Relaxed structures: amorphous Ge20Sb12Se50Te18

A learned potential made each cell by melting and quenching, and DFT then relaxed it at 0 K.

A cell of the glass, with its volume free (Ge20Sb12Se50Te18), relaxed in r2SCAN+rVV10:
100
Lattice="14.6779 0 0 0 14.6779 0 0 0 14.6779" pbc="T T T"
Te 5.601 1.211 0.008
Se 4.081 9.613 0.567
Se 14.018 7.352 0.949
Sb 4.81 12.107 0.886
Te 3.237 2.965 1.023
Se 11.454 4.852 1.3
Te 0.1 12.249 1.259
Ge 1.417 6.288 1.356
Ge 8.21 13.504 1.519
Se 7.196 11.372 1.694
Se 10.504 13.111 1.942
Se 0.476 4.275 2.268
Te 7.408 6.743 2.343
Te 9.726 3.339 2.383
Te 1.424 14.456 2.355
Te 1.308 10.083 2.467
Sb 5.192 0.684 2.916
Se 12.864 0.984 2.884
Sb 13.194 5.88 3.049
Se 2.767 7.118 3.116
Se 10.209 9.525 3.126
Te 5.171 3.57 3.179
Se 7.715 0.279 3.337
Se 4.577 12.141 3.635
Ge 10.428 11.771 3.909
Ge 8.513 5.107 4.023
Sb 5.687 8.268 4.037
Ge 11.359 2.217 4.208
Sb 14.671 1.752 4.549
Te 14.341 9.293 4.588
Sb 2.172 12.576 4.559
Se 12.563 12.247 4.793
Sb 2.878 4.996 4.961
Se 10.284 6.23 5.213
Ge 9.57 8.537 5.204
Se 12.745 3.778 5.255
Te 7.247 3.339 5.536
Se 8.706 12.242 5.479
Se 10.216 0.903 5.799
Se 4.832 6.564 5.84
Se 2.7 0.135 5.917
Se 7.375 8.838 5.994
Te 5.226 14.611 6.103
Sb 1.798 8.562 6.262
Ge 11.982 14.031 6.252
Se 0.547 5.682 6.442
Se 14.133 0.259 6.678
Te 3.431 10.984 6.849
Se 11.015 9.298 6.947
Ge 9.886 11.368 7.367
Se 3.692 3.982 7.473
Sb 7.668 5.469 7.464
Se 9.896 4.303 8.226
Se 14.36 11.208 8.153
Ge 1.661 4.728 8.315
Se 11.23 13.081 8.322
Se 0.275 8.961 8.351
Te 5.431 1.128 8.599
Ge 1.874 11.843 8.809
Se 8.115 10.972 8.921
Se 0.474 2.916 9.309
Te 12.498 6.11 9.412
Se 1.892 14.091 9.489
Te 6.358 4.428 9.746
Se 1.922 6.478 9.927
Ge 8.739 3.457 10.131
Se 8.762 1.117 10.203
Te 5.843 13.606 10.156
Se 11.612 9.91 10.444
Se 8.609 7.307 10.451
Se 12.489 1.353 10.711
Se 2.801 10.723 10.679
Ge 14.502 6.48 11.078
Sb 9.103 10.023 11.106
Ge 10.669 6.215 11.23
Sb 3.381 13.142 11.495
Ge 1.156 3.263 11.565
Se 14.093 12.617 11.587
Se 3.52 3.594 11.662
Se 5.154 7.923 11.7
Se 10.117 12.975 11.943
Se 0.05 8.635 12.115
Ge 13.866 0.216 12.235
Sb 10.401 0.922 12.237
Se 9.832 4.19 12.152
Ge 7.121 6.827 12.529
Ge 12.441 9.061 12.501
Se 14.416 4.745 12.739
Se 5.913 11.75 12.744
Se 1.217 1.239 12.819
Ge 12.176 12.505 12.991
Se 11.301 7.143 13.301
Ge 5.587 9.557 13.392
Te 6.638 4.347 13.571
Ge 3.991 4.57 13.791
Se 2.78 6.597 14.048
Se 7.847 14.54 14.129
Te 7.905 8.668 14.25
Se 12.062 10.54 14.323
Se 12.631 14.478 14.279

A cell of the glass, with its volume free (Ge20Sb12Se50Te18), relaxed in r2SCAN+rVV10:
100
Lattice="14.696 0 0 0 14.696 0 0 0 14.696" pbc="T T T"
Se 14.295 14.662 0.147
Se 2.17 3.37 0.239
Se 4.44 6.574 0.49
Se 13.491 3.551 0.7
Sb 0.704 10.005 0.989
Ge 8.259 2.867 1.194
Se 7.927 0.533 1.433
Sb 2.731 0.988 1.361
Te 13.007 5.892 1.661
Sb 2.159 6.056 1.711
Te 10.163 5.72 1.93
Se 11.196 12.561 1.935
Ge 13.459 13.341 1.982
Se 10.456 3.17 2.139
Ge 11.042 10.162 2.123
Se 7.082 4.532 2.314
Te 4.876 13.485 2.483
Se 0.7 12.176 2.596
Te 13.089 8.941 3.046
Te 4.79 1.465 3.222
Se 5.958 8.58 3.227
Se 1.976 8.329 3.25
Se 13.061 0.54 3.484
Se 9.357 9.68 3.75
Sb 9.12 0.466 3.759
Se 4.156 5.386 4.27
Ge 3.996 7.797 4.285
Se 1.594 2.701 4.4
Te 3.875 11.89 4.507
Se 7.813 13.006 4.479
Sb 13.823 3.525 4.693
Sb 8.807 4.177 4.799
Te 13.028 11.144 5.189
Sb 6.04 10.193 5.287
Se 7.654 1.886 5.374
Se 0.158 5.858 5.378
Se 1.178 13.772 5.36
Ge 2.232 4.685 5.542
Ge 10.773 9.933 5.635
Ge 13.687 0.028 5.734
Te 11.502 7.413 6.099
Se 7.566 5.948 6.434
Se 4.124 8.792 6.426
Se 4.249 0.883 6.745
Sb 9.057 13.218 6.743
Se 13.538 2.068 6.91
Se 12.403 13.171 6.94
Se 10.663 3.897 6.976
Ge 2.327 14.334 7.323
Se 9.461 10.702 7.429
Ge 9.636 5.894 7.527
Se 0.663 8.714 7.542
Te 2.33 5.111 8.113
Ge 13.211 7.88 8.118
Te 2.941 12.021 8.547
Se 7.098 12.949 8.482
Sb 0.083 11.015 8.678
Ge 4.875 1.649 8.912
Se 7.18 2.174 8.975
Se 1.064 0.609 9.088
Se 6.245 8.549 9.092
Se 10.364 0.314 9.184
Te 13.435 5.575 9.271
Te 11.864 9.624 9.616
Ge 8.05 0.068 9.657
Ge 3.986 3.825 9.662
Se 9.346 6.559 9.791
Se 6.017 4.877 10.394
Ge 2.483 13.915 10.41
Te 10.491 2.555 10.463
Se 4.67 0.074 10.676
Ge 11.487 6.293 10.831
Ge 5.532 7.147 10.885
Sb 7.789 9.62 10.933
Se 0.863 10.215 10.998
Se 12.787 13.213 11.303
Se 3.247 7.495 11.4
Se 2.567 3.367 11.494
Te 5.681 11.312 11.705
Se 14.063 1.958 11.837
Se 12.202 8.362 11.789
Se 7.885 14.415 12.012
Ge 14.643 12.019 12.239
Ge 9.348 1.532 12.575
Se 7.083 7.697 12.593
Se 1.759 13.568 12.619
Se 11.246 4.805 12.655
Ge 12.839 0.278 12.979
Sb 13.859 4.287 12.954
Sb 4.285 3.23 13.464
Se 8.093 3.316 13.567
Te 9.309 11.489 13.578
Ge 3.152 7.981 13.738
Se 4.353 0.659 14.051
Se 13.556 10.996 14.05
Se 10.843 0.627 14.189
Te 3.154 10.527 14.217
Se 0.952 7.205 14.276
Te 6.63 11.433 14.299
Te 10.051 9.074 14.695

A cell of the glass, with its volume free (Ge20Sb12Se50Te18), relaxed in r2SCAN+rVV10:
100
Lattice="14.6647 0 0 0 14.6647 0 0 0 14.6647" pbc="T T T"
Se 0.357 8.509 0.601
Se 4.447 11.539 0.633
Sb 5.579 13.875 0.824
Se 11.171 2.944 0.942
Se 0.081 4.773 0.868
Se 3.608 4.149 1.132
Se 7.192 5.893 1.07
Se 12.045 12.315 1.198
Se 3.936 7.95 1.591
Se 9.955 8.64 1.918
Ge 5.004 5.848 2.046
Ge 8.132 10.359 2.047
Te 14.576 12.238 2.003
Ge 0.004 6.764 2.155
Se 9.055 14.662 2.194
Se 2.744 0.453 2.253
Sb 13.058 3.733 2.546
Se 6.528 2.348 2.568
Ge 4.13 2.368 2.614
Ge 8.28 7.213 2.797
Ge 10.945 13.423 2.951
Te 12.341 6.411 3.287
Se 6.928 8.905 3.69
Se 1.42 7.037 4.02
Se 12.577 0.094 4.074
Te 9.13 5.199 4.325
Te 2.542 11.74 4.293
Se 5.203 5.88 4.392
Ge 8.333 13.932 4.352
Se 9.749 12.015 4.481
Se 6.032 13.468 4.458
Te 13.218 10.307 4.649
Se 3.775 2.504 4.923
Sb 6.235 3.497 4.899
Sb 3.73 9.287 5.134
Ge 14.58 5.524 5.253
Ge 11.328 1.134 5.819
Se 8.96 1.057 5.871
Se 12.077 3.411 5.922
Ge 0.732 10.827 5.982
Se 9.761 8.815 6.051
Ge 5.663 12.484 6.684
Se 5.595 10.163 6.778
Sb 9.745 6.343 6.896
Se 13.241 6.94 6.906
Se 1.112 1.844 6.999
Se 1.929 9.104 7.045
Sb 11.895 9.853 7.139
Se 1.921 5.699 7.3
Se 3.903 13.867 7.475
Ge 13.578 2.549 7.626
Se 10.671 12.104 7.646
Se 7.255 6.564 7.75
Se 14.539 12.105 7.829
Se 4.755 3.615 7.866
Se 12.275 0.571 7.975
Sb 6.047 0.669 7.962
Ge 2.384 3.513 8.163
Se 7.389 13.074 8.176
Ge 14.636 6.16 8.621
Se 8.948 3.334 9.055
Te 7.981 8.612 9.176
Se 4.12 7.603 9.504
Te 13.715 4.008 9.771
Te 1.286 11.44 9.865
Ge 4.837 3.173 10.238
Sb 11.361 12.173 10.153
Te 12.235 9.325 10.306
Se 0.39 7.671 10.419
Se 5.766 1.013 10.517
Se 2.43 3.313 10.541
Te 1.878 14.008 10.622
Sb 10.755 2.397 10.739
Te 13.931 0.179 10.838
Te 10.249 6.98 10.775
Ge 8.333 4.797 10.889
Te 9.471 14.562 10.911
Se 9.071 11.212 10.999
Ge 2.598 7.408 11.269
Sb 6.013 8.245 11.255
Se 5.582 10.845 11.25
Se 5.958 4.839 11.49
Te 12.241 5.666 12.486
Se 9.053 3.16 12.689
Se 2.76 9.325 12.714
Se 2.673 5.777 13.045
Te 12.529 9.802 13
Se 8.571 8.326 13.097
Te 10.748 14.03 13.349
Te 13.274 1.07 13.385
Sb 9.89 10.689 13.407
Se 4.341 0.389 13.528
Ge 6.034 11.166 13.552
Se 1.08 2.221 13.67
Se 7.361 13.109 13.708
Te 1.013 12.733 14.233
Sb 10.255 4.981 14.293
Ge 2.429 7.711 14.432
Ge 2.218 0.398 14.557
Se 6.842 9.145 14.579

A cell of the glass, with its volume free (Ge20Sb12Se50Te18), relaxed in r2SCAN+rVV10:
100
Lattice="14.5978 0 0 0 14.5978 0 0 0 14.5978" pbc="T T T"
Se 11.323 9.694 0.052
Sb 12.916 11.736 0.084
Se 4.89 2.841 0.38
Te 10.353 6.419 0.606
Te 3.123 9.77 0.704
Se 14.327 1.987 0.77
Te 12.994 4.286 0.851
Se 5.253 6.469 1.053
Se 11.476 13.295 1.724
Sb 5.437 11.358 1.843
Se 7.453 9.269 2.136
Te 3.55 13.824 2.066
Sb 9.802 10.299 2.175
Sb 1.183 11.749 2.491
Sb 5.212 4.282 2.554
Se 13.687 9.94 2.772
Te 7.599 13.413 2.815
Se 2.663 4.022 2.958
Ge 9.754 6.484 3.17
Ge 12.198 3.451 3.278
Te 10.544 1.419 3.378
Se 8.588 3.003 3.427
Se 14.369 13.801 3.579
Se 0.516 6.802 3.669
Se 10.845 8.481 3.744
Se 7.538 6.252 3.969
Se 2.348 10.423 4.436
Te 6.359 1.027 4.489
Se 14.167 3.104 4.492
Ge 0.349 9.088 4.527
Se 11.224 5.187 4.554
Se 4.304 7.073 4.591
Ge 2.415 5.644 4.651
Sb 8.366 11.455 4.702
Se 12.002 11.983 5.222
Se 2.462 1.236 5.331
Ge 7.915 4.344 5.447
Ge 14.013 5.31 5.718
Ge 0.664 14.297 5.684
Te 4.331 14.148 5.799
Te 5.91 11.009 6.009
Te 5.637 3.373 6.189
Te 9.968 13.206 6.316
Se 1.7 4.966 6.752
Ge 4.724 7.559 6.889
Te 7.057 8.632 6.854
Te 13.941 8.641 6.892
Ge 12.177 10.515 7.045
Se 1.346 12.454 7.087
Se 13.623 0.636 7.17
Se 9.946 1.983 7.268
Se 8.858 5.593 7.28
Se 10.14 9.457 7.666
Se 3.082 9.037 7.783
Se 7.404 13.731 7.936
Ge 10.222 4.019 8.44
Se 12.457 4.913 8.503
Ge 14.329 13.42 8.521
Sb 5.017 0.87 8.588
Se 4.698 5.883 8.571
Ge 8.613 0.888 8.943
Se 12.651 11.77 9.081
Sb 9.424 11.603 9.164
Se 2.734 2.102 9.343
Ge 3.12 7.409 9.51
Se 1.022 6.459 10.123
Se 7.094 10.712 10.143
Te 4.259 13.149 10.095
Te 7.006 2.346 10.365
Sb 12.177 8.337 10.373
Se 8.574 6.874 10.465
Se 10.047 14.459 10.571
Ge 2.43 0.258 10.743
Se 9.919 3.733 10.799
Se 0.238 13.903 10.797
Ge 12.17 4.561 10.856
Ge 8.262 9.062 11.32
Se 10.461 10.089 11.444
Se 3.734 8.292 11.63
Se 13.787 3.034 11.682
Te 14.208 9.976 11.67
Se 5.637 5.102 11.947
Sb 7.851 14.352 12.087
Se 12.384 6.52 12.21
Ge 1.824 7.046 12.31
Ge 7.597 6.289 12.582
Se 12.05 13.482 12.841
Se 2.812 1.089 12.937
Te 2.987 11.526 13.173
Se 7.31 8.482 13.418
Se 0.298 8.421 13.549
Se 8.689 12.04 13.544
Sb 12.409 2.02 13.646
Se 2.137 5.054 13.565
Te 5.796 12.09 13.682
Ge 4.479 4.962 14.013
Se 8.89 1.05 14.14
Se 8.77 4.788 14.063
Ge 10.19 13.683 14.38
Sb 1.793 13.888 14.497

A cell of the glass, with its volume free (Ge20Sb12Se50Te18), relaxed in r2SCAN+rVV10:
100
Lattice="14.6727 0 0 0 14.6727 0 0 0 14.6727" pbc="T T T"
Sb 9.542 7.403 0.433
Se 4.081 9.203 0.35
Ge 9.709 3.698 0.725
Se 11.527 13.147 0.672
Se 0.408 13.835 0.879
Te 4.763 0.357 1.034
Se 4.666 4.777 1.117
Se 1.518 2.775 1.303
Te 9.409 11.885 1.337
Se 7.693 8.887 1.571
Se 1.815 7.379 1.795
Se 11.488 8.308 1.891
Se 11.061 2.179 1.953
Ge 13.412 12.523 2.033
Se 8.921 5.475 2.118
Se 14.36 10.333 2.188
Se 13.42 4.715 2.334
Sb 8.041 14.234 2.465
Sb 3.753 2.571 2.591
Sb 0.269 0.901 2.77
Ge 3.586 6.107 2.774
Se 2.935 11.801 2.954
Ge 4.252 13.772 3.225
Ge 0.442 6.072 3.256
Sb 11.627 6.294 3.559
Se 5.647 6.699 3.75
Se 7.737 2.673 3.809
Ge 10.039 2 4.105
Se 10.031 14.283 4.199
Se 2.242 4.918 4.386
Se 6.333 13.521 4.396
Te 2.535 0.616 4.602
Te 13.451 13.183 4.559
Se 13.807 7.379 4.776
Te 14.094 10.382 4.763
Se 9.56 10.837 4.918
Se 5.852 10.422 5.027
Te 9.018 8.34 5.072
Ge 3.505 10.9 5.081
Se 2.724 8.649 5.392
Ge 5.086 8.236 5.465
Te 13.999 2.592 5.884
Ge 7.198 3.308 6.054
Te 11.331 3.285 6.053
Se 8.559 5.22 6.325
Te 4.676 3.104 6.486
Se 2.572 12.202 6.839
Ge 9.736 11.322 7.258
Te 9.322 13.892 7.268
Te 14.61 0.375 7.417
Sb 0.899 6.647 7.485
Ge 7.96 8.457 7.48
Sb 5.703 0.652 7.647
Se 5.81 7.378 7.565
Se 7.968 1.961 7.817
Se 11.649 10.12 7.951
Se 0.145 9.048 8.158
Se 7.739 10.61 8.351
Sb 2.469 10.16 8.54
Ge 8.661 5.34 8.74
Se 13.714 5.488 8.94
Se 9.62 7.468 8.898
Se 2.698 6.025 9.319
Se 12.163 13.501 9.459
Se 10.282 3.867 9.722
Se 8.34 13.797 9.666
Se 5.111 12.083 9.91
Te 13.859 0.876 10.016
Se 4.899 1.353 9.999
Se 1.535 2.557 9.993
Se 6.671 5.128 10.024
Ge 0.88 4.841 10.249
Se 1.269 11.85 10.151
Sb 12.412 10.658 10.451
Se 4.492 8.458 10.892
Ge 10.355 13.59 10.972
Ge 6.927 7.52 11.068
Ge 4.972 14.043 11.295
Ge 5.145 10.539 11.69
Te 11.813 8.043 11.755
Se 10.321 11.374 11.813
Te 9.271 4.842 11.903
Se 1.37 8.303 12.085
Sb 8.075 1.837 12.194
Ge 1.356 10.631 12.179
Se 4.339 3.753 12.372
Se 2.931 14.028 12.439
Te 10.701 0.87 12.639
Se 0.533 4.931 12.602
Sb 2.002 2.707 12.661
Se 7.189 10.326 12.863
Te 6.995 13.933 12.92
Se 6.472 6.51 13.414
Ge 3.904 5.917 13.549
Se 14.081 11.082 13.455
Sb 13.85 8.421 13.591
Te 3.485 11.603 13.631
Te 11.422 4.676 13.701
Ge 6.251 8.749 14.387
Se 7.692 2.705 14.659

A cell of the glass, with its volume free (Ge20Sb12Se50Te18), relaxed in r2SCAN+rVV10:
100
Lattice="14.8127 0 0 0 14.8127 0 0 0 14.8127" pbc="T T T"
Ge 2.349 8.201 0.008
Sb 1.128 0.441 0.07
Sb 5.961 5.378 0.26
Se 7.682 10.062 0.707
Se 11.433 1.338 0.892
Se 9.992 6.791 0.907
Se 7.833 3.758 1.022
Ge 0.158 5.251 0.988
Se 3.536 0.126 1.105
Se 4.084 3.807 1.085
Ge 12.466 14.008 1.229
Te 12.186 10.144 1.334
Ge 12.814 3.117 1.625
Ge 8.199 8.025 1.882
Sb 5.981 2.231 2.017
Se 0.38 3.028 2.054
Se 3.186 8.943 2.107
Se 14.638 14.049 2.107
Se 6.252 6.87 2.464
Sb 1.473 10.895 2.57
Se 0.06 6.78 2.793
Sb 11.439 7.867 2.851
Te 11.146 12.777 3.12
Sb 8.43 13.633 3.083
Se 11.607 4.352 3.243
Te 8.912 1.571 3.751
Se 9.224 8.841 3.876
Sb 1.556 5.14 4.238
Se 5.326 3.417 4.265
Te 2.29 0.159 4.409
Te 3.085 12.294 4.561
Se 12.853 1.001 4.682
Te 0.011 9.604 4.662
Ge 12.491 3.273 5.163
Se 4.182 9.391 5.164
Se 8.24 12.119 5.208
Ge 6.948 2.183 5.416
Te 10.163 6.057 6.002
Ge 2.033 8.777 6.046
Se 5.89 0.183 6.105
Sb 0.169 0.754 6.21
Te 14.517 4.478 6.202
Se 2.426 6.475 6.395
Se 12.129 7.577 6.555
Ge 7.85 13.828 6.799
Se 10.911 3.796 6.908
Se 7.436 9.341 6.858
Se 9.899 0.183 6.955
Se 14.403 13.134 6.979
Ge 5.185 9.892 7.284
Se 7.561 3.505 7.351
Te 4.567 12.314 7.808
Te 5.227 4.187 8.109
Se 1.414 9.907 8.079
Se 10.58 10.77 8.26
Ge 11.345 8.566 8.6
Se 12.617 1.247 9.019
Se 4.069 2.141 9.037
Se 4.832 8.266 8.989
Te 7.104 12.856 9.14
Ge 13.998 14.105 9.09
Sb 14.651 6.997 9.161
Sb 8.285 10.01 9.223
Ge 10.328 0.574 9.259
Se 0.371 3.333 9.449
Se 9.514 7.258 9.425
Se 1.394 14.738 9.801
Ge 2.779 9.049 9.85
Te 9.331 2.911 10.041
Se 12.961 8.66 10.338
Te 13.499 4.877 10.595
Se 13.269 12.459 10.62
Se 1.708 7.24 10.925
Te 9.609 13.585 10.932
Ge 0.76 1.758 11.173
Se 2.9 11.032 11.18
Ge 4.338 2.129 11.451
Te 4.542 14.323 11.619
Sb 10.35 7.36 11.968
Se 6.599 10.885 12.03
Sb 7.665 1.044 12.066
Se 6.072 3.353 12.333
Se 10.178 9.907 12.394
Se 13.643 1.3 12.525
Ge 13.786 13.716 12.58
Te 9.997 2.526 12.678
Se 2.352 2.623 12.713
Se 7.817 7.141 12.734
Ge 4.433 10.408 12.884
Ge 8.011 9.435 13.293
Se 4.289 8.109 13.374
Se 1.113 13.129 13.364
Se 11.996 12.948 13.949
Se 0.679 9.681 13.951
Ge 4.84 13.929 14.178
Se 1.867 5.903 14.3
Te 13.425 8.291 14.417
Se 12.961 4.686 14.633
Te 7.35 14.413 14.59
Se 4.084 11.734 14.807
